Relaxed surfaces of TiSnNi (F-43m)

Miller indices refer to the conventional cell with roughly a = 5.9 Å. A slab's termination, or an adsorbate's site, needn't be the most stable one. Unless it was free, the lattice is the bulk crystal's, which may come from another functional.

A (100) slab (6 Ni, 6 Sn and 6 Ti atoms), relaxed in RPBE:
18
Lattice="6.0003 0 0 0 6.0003 0 0 0 23.7005" pbc="T T F"
Ni 1.5 4.5 7.563
Sn 3.128 0.127 8.726
Sn 5.872 2.873 8.726
Ti 2.907 3.089 8.948
Ti 0.093 5.911 8.948
Ni 1.5 1.5 10.362
Ni 4.5 4.5 10.36
Ti 2.978 0 11.85
Sn 5.986 0 11.85
Ti 0.022 3 11.85
Sn 3.014 3 11.85
Ni 4.5 1.5 13.341
Ni 1.5 4.5 13.339
Ti 0.093 0.089 14.752
Ti 2.907 2.911 14.752
Sn 5.872 3.128 14.974
Sn 3.128 5.873 14.974
Ni 1.5 1.5 16.137

A (100) slab with H added as an adsorbate (1 H, 6 Ni, 6 Sn and 6 Ti atoms), relaxed in RPBE with the first 11 atoms held:
19
Lattice="6.0003 0 0 0 6.0003 0 0 0 23.7005" pbc="T T F"
Ni 1.5 4.5 6.313
Sn 3.128 0.127 7.476
Sn 5.872 2.873 7.476
Ti 2.907 3.089 7.698
Ti 0.093 5.911 7.698
Ni 1.5 1.5 9.112
Ni 4.5 4.5 9.11
Ti 2.978 0 10.6
Sn 5.986 0 10.6
Ti 0.022 3 10.6
Sn 3.014 3 10.6
Ni 4.487 1.506 12.084
Ni 1.506 4.487 12.082
Ti 2.925 2.929 13.519
Ti 0.045 0.042 13.573
Sn 5.897 3.1 13.687
Sn 3.1 5.899 13.688
Ni 1.417 1.418 14.869
H 0.299 0.307 15.425
